Relaxed structures from a DFT study of a free-standing (-111) film of 6 cation layers cut from monoclinic (P21/c) HfO2; bare, doped with 1 Y for Hf and 1 interstitial H per 44 Å² cell

They can include metastable forms, forms that only their symmetry keeps from distorting, and reference structures, such as a clean host or a free molecule. Many lattices were held, and may come from another functional. Learned potentials proposed many of the starting structures, and made any amorphous part.

A film (1 H, 23 Hf, 48 O and 1 Y atoms), relaxed in r2SCAN+rVV10:
73
Lattice="6.6928 0 0 3.2212 6.5086 0 0 0 32.9" pbc="T T F"
O 8.468 4.319 6.998
O 5.512 3.467 7.435
O 0.286 0.123 7.553
O 3.369 2.295 7.897
Hf 3.531 4.407 7.887
Hf 5.356 1.523 8.155
O 7.215 6.445 8.183
Hf 2.066 0.814 8.444
Hf 7.116 4.39 8.429
O 7.304 2.255 8.935
O 5.122 5.34 9.147
O 2.35 4.486 9.492
O 5.108 1.83 10.113
O 2.347 1.097 10.493
O 6.857 4.181 10.725
Hf 7.062 2.017 11.036
O 3.401 6.482 11.157
Hf 5.346 5.555 11.268
Hf 8.799 4.925 11.468
O 4.051 4.021 11.619
Hf 3.838 2.002 11.739
O 7.3 6.339 12.027
O 1.879 2.898 12.245
O 5.765 2.113 12.608
O 5.132 6.019 13.277
O 9.034 5.2 13.649
O 3.605 1.784 13.87
Hf 7.059 6.106 14.17
O 6.861 4.078 14.278
Hf 2.108 3.199 14.429
Hf 5.572 2.524 14.605
O 0.818 1.643 14.745
Hf 3.844 6.123 14.856
O 4.08 3.939 15.164
O 5.34 0.52 15.38
O 5.778 6.215 15.762
O 1.904 3.631 16.408
O 5.814 2.812 16.786
O 3.606 5.906 17.003
Hf 3.847 3.725 17.301
O 3.644 1.695 17.43
Hf 5.582 0.805 17.566
Hf 2.352 0.141 17.752
O 7.51 5.763 17.888
Hf 7.308 3.734 17.994
O 0.855 1.551 18.31
O 5.338 4.642 18.525
O 2.551 3.837 18.868
O 5.384 1.19 19.565
O 2.594 0.426 19.956
O 7.079 3.514 20.135
Hf 7.3 1.332 20.462
O 3.652 5.813 20.592
Hf 5.579 4.92 20.718
Hf 2.349 4.262 20.853
O 4.273 3.354 20.971
Hf 4.125 1.33 21.17
O 7.524 5.645 21.475
O 2.11 2.258 21.698
O 6.042 1.504 22.045
O 5.382 5.18 22.755
O 2.573 4.524 22.96
O 3.812 1.041 23.287
Hf 7.376 5.428 23.64
Hf 2.369 2.496 23.772
Y 5.779 1.852 24.198
O 1.183 0.938 24.292
O 7.306 3.484 24.267
Hf 4.037 5.391 24.259
O 3.967 3.329 24.804
O 8.86 6.196 24.827
O 5.903 5.507 25.315
H 6.161 4.791 25.902

A film (1 H, 23 Hf, 48 O and 1 Y atoms), relaxed in r2SCAN+rVV10:
73
Lattice="6.6928 0 0 3.2212 6.5086 0 0 0 32.9" pbc="T T F"
O 8.493 4.336 7.024
O 5.537 3.487 7.462
O 0.311 0.143 7.58
O 3.394 2.316 7.931
Hf 3.555 4.428 7.914
Hf 5.381 1.543 8.183
O 7.238 6.464 8.202
Hf 2.091 0.833 8.472
Hf 7.141 4.41 8.455
O 7.329 2.274 8.963
O 5.148 5.36 9.174
O 2.373 4.512 9.518
O 5.133 1.844 10.142
O 2.373 1.114 10.521
O 6.882 4.198 10.752
Hf 7.087 2.034 11.064
O 3.428 6.5 11.189
Hf 5.371 5.572 11.297
Hf 8.824 4.942 11.496
O 4.075 4.038 11.642
Hf 3.863 2.019 11.768
O 7.325 6.355 12.057
O 1.904 2.915 12.274
O 5.79 2.133 12.636
O 5.158 6.03 13.307
O 9.06 5.214 13.678
O 3.631 1.798 13.898
Hf 7.085 6.119 14.199
O 6.888 4.092 14.31
Hf 2.134 3.212 14.459
Hf 5.599 2.537 14.634
O 0.844 1.655 14.772
Hf 3.871 6.135 14.886
O 4.106 3.951 15.193
O 5.367 0.533 15.41
O 5.805 6.227 15.793
O 1.93 3.645 16.438
O 5.841 2.826 16.816
O 3.632 5.917 17.033
Hf 3.873 3.736 17.331
O 3.67 1.705 17.453
Hf 5.609 0.818 17.595
Hf 2.378 0.153 17.782
O 7.539 5.775 17.926
Hf 7.335 3.745 18.025
O 0.88 1.563 18.337
O 5.366 4.654 18.555
O 2.579 3.836 18.9
O 5.408 1.221 19.593
O 2.62 0.445 19.984
O 7.103 3.528 20.168
Hf 7.324 1.346 20.492
O 3.674 5.825 20.586
Hf 5.601 4.938 20.745
Hf 2.375 4.28 20.881
O 4.305 3.372 21.02
Hf 4.151 1.347 21.198
O 7.546 5.662 21.495
O 2.136 2.272 21.72
O 6.074 1.481 22.085
O 5.388 5.254 22.779
O 2.619 4.568 22.977
O 3.83 1.073 23.316
Hf 7.406 5.454 23.65
Hf 2.384 2.523 23.786
O 7.291 3.499 24.129
Y 5.792 1.893 24.237
Hf 4.062 5.421 24.295
O 1.221 0.993 24.454
O 3.971 3.361 24.822
O 8.879 6.226 24.849
O 5.963 5.481 25.329
H 6.037 6.268 25.876

A film (1 H, 23 Hf, 48 O and 1 Y atoms), relaxed in r2SCAN+rVV10:
73
Lattice="6.6928 0 0 3.2212 6.5086 0 0 0 33" pbc="T T F"
O 8.472 4.307 7.023
O 5.516 3.456 7.461
O 0.29 0.113 7.578
O 3.373 2.285 7.924
Hf 3.535 4.396 7.912
Hf 5.36 1.512 8.182
O 7.218 6.434 8.206
Hf 2.07 0.804 8.471
Hf 7.121 4.379 8.454
O 7.308 2.244 8.962
O 5.126 5.33 9.172
O 2.353 4.478 9.517
O 5.112 1.817 10.141
O 2.351 1.085 10.52
O 6.861 4.169 10.75
Hf 7.065 2.005 11.064
O 3.406 6.47 11.185
Hf 5.35 5.543 11.293
Hf 8.804 4.911 11.494
O 4.054 4.009 11.641
Hf 3.841 1.991 11.767
O 7.305 6.326 12.053
O 1.883 2.886 12.274
O 5.768 2.103 12.636
O 5.136 6.003 13.302
O 9.039 5.185 13.675
O 3.609 1.771 13.897
Hf 7.065 6.092 14.193
O 6.867 4.065 14.307
Hf 2.111 3.185 14.464
Hf 5.576 2.513 14.634
O 0.822 1.628 14.775
Hf 3.849 6.107 14.88
O 4.082 3.924 15.196
O 5.344 0.507 15.405
O 5.783 6.199 15.782
O 1.906 3.618 16.445
O 5.82 2.8 16.815
O 3.609 5.892 17.027
Hf 3.848 3.71 17.339
O 3.648 1.679 17.454
Hf 5.588 0.793 17.584
Hf 2.357 0.119 17.767
O 7.518 5.751 17.916
Hf 7.31 3.724 18.035
O 0.863 1.536 18.33
O 5.343 4.629 18.548
O 2.556 3.814 18.917
O 5.401 1.204 19.584
O 2.587 0.416 19.957
O 7.077 3.495 20.175
Hf 7.315 1.315 20.463
O 3.652 5.804 20.622
Hf 5.586 4.914 20.774
Hf 2.354 4.254 20.908
O 4.285 3.347 21.043
Hf 4.094 1.316 21.145
O 7.572 5.663 21.436
O 2.103 2.222 21.696
O 6.055 1.484 22.101
O 5.436 5.286 22.753
O 2.513 4.463 23.057
O 3.821 1.054 23.209
Hf 7.365 5.424 23.628
Hf 2.365 2.466 23.765
O 7.112 3.426 24.025
Hf 5.765 1.828 24.061
O 1.086 1.121 24.501
Y 4.091 5.394 24.452
O 4.123 3.044 24.749
O 8.754 6.431 24.789
O 6.15 5.573 25.377
H 6.454 6.257 25.977

A film (1 H, 23 Hf, 48 O and 1 Y atoms), relaxed in r2SCAN+rVV10:
73
Lattice="6.6928 0 0 3.2212 6.5086 0 0 0 32.3" pbc="T T F"
O 8.448 4.397 6.996
O 5.49 3.551 7.435
O 0.265 0.21 7.552
O 3.348 2.387 7.919
Hf 3.509 4.495 7.887
O 3.966 0.022 8.157
Hf 5.334 1.608 8.156
Hf 2.044 0.898 8.446
Hf 7.094 4.477 8.426
O 7.284 2.341 8.938
O 5.102 5.426 9.147
O 2.322 4.595 9.488
O 5.09 1.893 10.117
O 2.328 1.175 10.497
O 6.836 4.263 10.726
Hf 7.041 2.098 11.038
O 0.164 0.058 11.18
Hf 5.326 5.635 11.273
Hf 8.78 5.005 11.469
O 4.025 4.098 11.597
Hf 3.82 2.081 11.743
O 7.282 6.416 12.038
O 1.859 2.978 12.248
O 5.742 2.217 12.608
O 5.119 6.059 13.287
O 9.015 5.266 13.656
O 3.589 1.851 13.872
Hf 7.043 6.175 14.179
O 6.851 4.151 14.331
Hf 2.091 3.264 14.43
Hf 5.561 2.583 14.615
O 7.489 1.704 14.705
Hf 3.825 6.192 14.864
O 4.068 4.002 15.163
O 5.326 0.585 15.395
O 5.751 6.33 15.763
O 1.909 3.617 16.427
O 5.794 2.857 16.803
O 3.593 5.931 17.007
Hf 3.832 3.778 17.284
O 3.648 1.747 17.54
Hf 5.573 0.841 17.611
Hf 2.351 0.163 17.761
O 7.492 5.77 17.801
Hf 7.323 3.756 18.021
O 0.852 1.58 18.276
O 5.323 4.65 18.561
O 2.568 3.916 18.921
O 5.33 1.048 19.63
H 4.37 3.093 19.745
O 2.672 0.346 19.981
O 7.119 3.605 20.164
Y 7.337 1.336 20.542
O 4.348 3.243 20.701
Hf 5.655 4.961 20.779
O 3.706 5.702 20.851
Hf 2.336 4.27 20.967
Hf 4.132 1.163 21.292
O 7.563 5.623 21.615
O 2.327 2.264 21.782
O 5.911 1.71 22.218
O 5.436 4.945 22.805
O 2.55 4.384 23.133
O 3.833 0.899 23.421
Hf 2.414 2.408 23.844
Hf 7.273 5.301 23.946
O 1.078 0.839 24.032
Hf 5.803 1.702 24.172
Hf 4.152 5.301 24.343
O 7.256 3.248 24.403
O 4.176 3.087 24.746
O 8.903 6.254 24.895
O 5.863 5.473 25.304

A film (1 H, 23 Hf, 48 O and 1 Y atoms), relaxed in r2SCAN+rVV10:
73
Lattice="6.6928 0 0 3.2212 6.5086 0 0 0 32.2" pbc="T T F"
O 8.488 4.307 6.977
O 5.533 3.455 7.414
O 0.307 0.108 7.531
O 3.39 2.277 7.864
Hf 3.552 4.392 7.865
Hf 5.378 1.51 8.134
O 7.239 6.431 8.173
Hf 2.086 0.802 8.422
Hf 7.137 4.375 8.409
O 7.325 2.241 8.911
O 5.143 5.327 9.124
O 2.375 4.462 9.473
O 5.127 1.827 10.09
O 2.367 1.089 10.47
O 6.877 4.168 10.701
Hf 7.082 2.006 11.015
O 3.421 6.469 11.123
Hf 5.367 5.544 11.24
Hf 8.819 4.916 11.447
O 4.075 4.014 11.612
Hf 3.858 1.992 11.717
O 7.317 6.329 11.997
O 1.9 2.889 12.225
O 5.786 2.088 12.587
O 5.154 6.032 13.248
O 9.048 5.207 13.624
O 3.624 1.774 13.848
Hf 7.073 6.102 14.145
O 6.876 4.071 14.212
Hf 2.124 3.196 14.406
Hf 5.587 2.539 14.579
O 0.838 1.644 14.749
Hf 3.876 6.114 14.823
O 4.084 3.938 15.119
O 5.363 0.521 15.355
O 5.805 6.173 15.748
O 1.899 3.698 16.373
O 5.807 2.84 16.75
O 3.617 5.891 16.961
O 3.637 1.692 17.313
Hf 3.832 3.738 17.28
Hf 5.599 0.806 17.448
Hf 2.357 0.159 17.745
O 7.557 5.801 17.928
Hf 7.333 3.753 17.985
O 0.816 1.55 18.207
O 5.346 4.636 18.494
O 2.558 3.746 18.877
O 5.224 1.444 19.507
H 5.041 2.407 19.556
O 2.652 0.417 19.927
O 7.091 3.629 20.13
Y 7.333 1.377 20.509
O 3.596 5.757 20.472
Hf 5.562 4.953 20.714
Hf 2.344 4.296 20.923
O 4.3 3.338 20.958
Hf 4.003 1.287 21.323
O 7.521 5.697 21.534
O 2.187 2.283 21.806
O 5.911 1.537 22.188
O 5.297 5.376 22.697
O 2.543 4.517 23.065
O 3.77 1.067 23.397
Hf 2.355 2.558 23.842
Hf 7.232 5.454 23.816
Hf 5.753 1.816 24.128
O 7.132 3.41 24.104
O 1.044 1.047 24.331
Hf 4.115 5.455 24.321
O 4.137 3.24 24.704
O 8.831 6.36 24.82
O 5.86 5.53 25.223

A film (1 H, 23 Hf, 48 O and 1 Y atoms), relaxed in r2SCAN+rVV10:
73
Lattice="6.6928 0 0 3.2212 6.5086 0 0 0 32.3" pbc="T T F"
O 8.498 4.371 6.987
O 5.541 3.522 7.425
O 0.315 0.18 7.542
O 3.398 2.353 7.896
Hf 3.56 4.464 7.876
Hf 5.385 1.578 8.145
O 7.242 6.501 8.163
Hf 2.095 0.869 8.436
Hf 7.145 4.447 8.418
O 7.334 2.311 8.927
O 5.152 5.396 9.137
O 2.376 4.554 9.48
O 5.139 1.876 10.105
O 2.378 1.149 10.485
O 6.886 4.235 10.715
Hf 7.091 2.071 11.027
O 0.212 0.029 11.158
Hf 5.376 5.608 11.261
Hf 8.829 4.979 11.457
O 4.077 4.073 11.598
Hf 3.869 2.055 11.732
O 7.331 6.391 12.023
O 1.909 2.952 12.234
O 5.793 2.179 12.6
O 5.166 6.051 13.272
O 9.063 5.247 13.643
O 3.637 1.829 13.861
Hf 7.09 6.153 14.167
O 6.894 4.127 14.3
Hf 2.138 3.244 14.415
Hf 5.609 2.56 14.603
O 0.844 1.684 14.703
Hf 3.872 6.174 14.848
O 4.116 3.983 15.147
O 5.369 0.564 15.387
O 5.803 6.291 15.754
O 1.94 3.608 16.402
O 5.858 2.834 16.805
O 3.635 5.946 16.99
Hf 3.878 3.766 17.265
O 3.704 1.725 17.499
Hf 5.61 0.825 17.609
Hf 2.388 0.16 17.753
O 7.536 5.766 17.847
Hf 7.364 3.751 18.018
O 0.874 1.554 18.366
O 5.35 4.684 18.538
O 2.617 3.854 18.846
O 5.434 1.02 19.663
H 4.003 3.264 19.778
O 2.663 0.442 19.929
O 7.045 3.509 20.135
Hf 7.345 1.362 20.499
O 4.347 3.268 20.701
Hf 5.635 4.984 20.771
O 3.797 5.908 20.851
Y 2.297 4.348 21.005
Hf 4.117 1.21 21.278
O 7.404 5.691 21.641
O 2.196 2.147 21.787
O 6.001 1.653 22.13
O 5.356 4.911 22.815
O 2.482 4.385 23.237
O 3.863 0.969 23.381
Hf 2.373 2.403 23.859
Hf 7.228 5.313 23.944
O 1.058 0.842 24.114
Hf 5.79 1.706 24.139
O 7.194 3.255 24.378
Hf 4.114 5.284 24.377
O 4.149 3.08 24.768
O 8.85 6.29 24.894
O 5.843 5.482 25.313

A film (1 H, 23 Hf, 48 O and 1 Y atoms), relaxed in r2SCAN+rVV10:
73
Lattice="6.6928 0 0 3.2212 6.5086 0 0 0 32.3" pbc="T T F"
O 8.485 4.38 6.975
O 5.527 3.536 7.412
O 0.302 0.192 7.528
O 3.384 2.371 7.896
Hf 3.545 4.479 7.867
O 4.001 0.006 8.126
Hf 5.369 1.592 8.128
Hf 2.082 0.879 8.42
Hf 7.13 4.463 8.404
O 7.321 2.325 8.911
O 5.14 5.41 9.128
O 2.358 4.581 9.468
O 5.125 1.876 10.088
O 2.366 1.156 10.47
O 6.871 4.249 10.704
Hf 7.081 2.083 11.007
O 0.202 0.042 11.16
Hf 5.361 5.62 11.258
Hf 8.814 4.99 11.451
O 4.062 4.083 11.582
Hf 3.855 2.064 11.715
O 7.315 6.4 12.023
O 1.897 2.962 12.216
O 5.781 2.199 12.571
O 5.154 6.047 13.278
O 9.05 5.256 13.637
O 3.629 1.838 13.849
Hf 7.069 6.156 14.17
O 6.894 4.135 14.331
Hf 2.139 3.254 14.409
Hf 5.602 2.558 14.571
O 7.523 1.688 14.682
Hf 3.855 6.181 14.857
O 4.148 4.01 15.115
O 5.345 0.561 15.386
O 5.786 6.32 15.779
O 2.038 3.575 16.384
O 5.747 2.781 16.74
O 3.602 5.925 16.998
Hf 3.918 3.739 17.217
Hf 5.562 0.84 17.606
O 3.618 1.783 17.653
Hf 2.368 0.15 17.788
O 7.5 5.864 17.893
Y 7.307 3.721 18.02
O 0.838 1.459 18.43
O 5.276 4.682 18.608
O 2.68 4.104 18.986
H 3.069 4.992 19.112
O 5.397 1.146 19.678
O 2.576 0.381 20.064
O 7.135 3.452 20.329
Hf 7.307 1.273 20.539
O 3.612 5.754 20.727
Hf 5.579 4.858 20.803
O 4.263 3.296 21.105
Hf 4.102 1.252 21.25
Hf 2.303 4.205 21.155
O 7.514 5.61 21.608
O 2.119 2.159 21.84
O 6.041 1.45 22.191
O 5.325 5.247 22.814
O 2.549 4.416 23.188
O 3.848 1 23.38
Hf 2.392 2.416 23.889
Hf 7.241 5.378 23.893
Hf 5.793 1.732 24.147
O 7.162 3.317 24.149
O 1.086 0.949 24.418
Hf 4.15 5.35 24.425
O 4.169 3.132 24.766
O 8.859 6.293 24.87
O 5.897 5.453 25.325

A film (1 H, 23 Hf, 48 O and 1 Y atoms), relaxed in r2SCAN+rVV10:
73
Lattice="6.6928 0 0 3.2212 6.5086 0 0 0 32.3" pbc="T T F"
O 8.523 4.313 7.007
O 5.562 3.463 7.446
O 0.343 0.097 7.563
O 3.422 2.269 7.854
Hf 3.58 4.389 7.901
Hf 5.409 1.51 8.16
O 7.278 6.43 8.227
Hf 2.121 0.816 8.443
Hf 7.179 4.369 8.438
O 7.35 2.239 8.919
O 5.183 5.327 9.149
O 2.418 4.429 9.521
O 5.146 1.868 10.108
O 2.382 1.102 10.487
O 6.908 4.145 10.715
Hf 7.096 2.01 11.037
O 3.436 6.461 11.101
Hf 5.404 5.53 11.193
Hf 8.845 4.921 11.511
O 4.135 4.032 11.683
Hf 3.9 1.996 11.759
O 7.301 6.316 11.967
O 1.923 2.864 12.259
O 5.817 2.023 12.634
H 1.631 0.651 13.273
O 5.013 6.196 13.261
O 9.142 5.156 13.691
O 3.661 1.874 13.889
O 6.876 3.987 14.256
Y 7.121 6.126 14.284
Hf 2.134 3.2 14.495
O 0.882 1.587 14.742
Hf 5.618 2.516 14.67
Hf 3.786 6.068 15.079
O 4.109 3.934 15.29
O 5.452 0.555 15.55
O 5.681 6.179 15.913
O 1.906 3.626 16.487
O 5.833 2.808 16.889
O 3.56 5.857 17.188
Hf 3.853 3.691 17.432
O 3.643 1.669 17.536
Hf 5.579 0.807 17.704
Hf 2.346 0.108 17.869
O 7.51 5.75 18.004
Hf 7.326 3.722 18.107
O 0.856 1.535 18.419
O 5.349 4.611 18.646
O 2.554 3.79 19.004
O 5.389 1.216 19.696
O 2.584 0.418 20.057
O 7.083 3.489 20.26
Hf 7.319 1.318 20.557
O 3.633 5.804 20.663
Hf 5.582 4.899 20.825
Hf 2.342 4.27 21.018
O 4.283 3.345 21.14
Hf 4.092 1.301 21.265
O 7.524 5.644 21.569
O 2.116 2.222 21.803
O 6.052 1.487 22.185
O 5.336 5.341 22.799
O 2.563 4.487 23.143
O 3.853 1.064 23.363
Hf 2.399 2.507 23.851
Hf 7.264 5.436 23.863
Hf 5.802 1.795 24.142
O 7.165 3.383 24.114
O 1.096 1.025 24.4
Hf 4.156 5.42 24.405
O 4.178 3.198 24.743
O 8.868 6.358 24.859
O 5.912 5.509 25.293

A film (1 H, 23 Hf, 48 O and 1 Y atoms), relaxed in r2SCAN+rVV10:
73
Lattice="6.6928 0 0 3.2212 6.5086 0 0 0 32.3" pbc="T T F"
O 8.518 4.314 6.993
O 5.557 3.47 7.435
O 0.335 0.11 7.55
O 3.415 2.285 7.865
Hf 3.573 4.401 7.89
Hf 5.402 1.519 8.141
O 7.262 6.438 8.182
Hf 2.116 0.818 8.434
Hf 7.173 4.382 8.424
O 7.349 2.25 8.911
O 5.168 5.331 9.146
O 2.411 4.478 9.508
O 5.136 1.845 10.095
O 2.397 1.074 10.472
O 6.901 4.177 10.69
Hf 7.095 2.024 11.017
O 3.438 6.481 11.143
Hf 5.39 5.53 11.198
Hf 8.831 4.931 11.511
Hf 3.902 2 11.748
O 4.107 4.05 11.706
O 7.262 6.298 12.053
O 1.937 2.877 12.174
O 5.817 2.13 12.593
H 1.595 0.629 13.283
O 5.057 6.193 13.304
O 9.033 5.306 13.677
O 3.713 1.719 13.859
O 6.719 4.136 14.267
Hf 7.089 6.115 14.271
Y 2.103 3.169 14.5
O 7.391 1.534 14.739
Hf 5.563 2.519 14.666
Hf 3.727 6.053 15.084
O 4.125 3.96 15.302
O 5.279 0.456 15.56
O 5.735 6.269 15.831
O 1.892 3.693 16.593
O 5.814 2.783 16.884
O 3.583 5.904 17.162
Hf 3.812 3.7 17.454
O 3.622 1.686 17.555
Hf 5.554 0.816 17.719
Hf 2.341 0.124 17.861
O 7.482 5.769 18.045
Hf 7.304 3.725 18.133
O 0.84 1.542 18.436
O 5.321 4.629 18.641
O 2.541 3.804 19.049
O 5.368 1.236 19.702
O 2.564 0.434 20.053
O 7.057 3.502 20.288
Hf 7.302 1.332 20.569
O 3.612 5.82 20.679
Hf 5.558 4.916 20.835
Hf 2.318 4.287 21.044
O 4.266 3.361 21.164
Hf 4.071 1.317 21.275
O 7.5 5.664 21.582
O 2.097 2.232 21.817
O 6.029 1.495 22.195
O 5.313 5.363 22.81
O 2.541 4.501 23.164
O 3.831 1.079 23.375
Hf 2.377 2.519 23.866
Hf 7.241 5.453 23.876
O 7.141 3.397 24.118
Hf 5.78 1.811 24.152
O 1.074 1.041 24.418
Hf 4.134 5.436 24.418
O 4.157 3.212 24.756
O 8.845 6.374 24.872
O 5.89 5.521 25.307
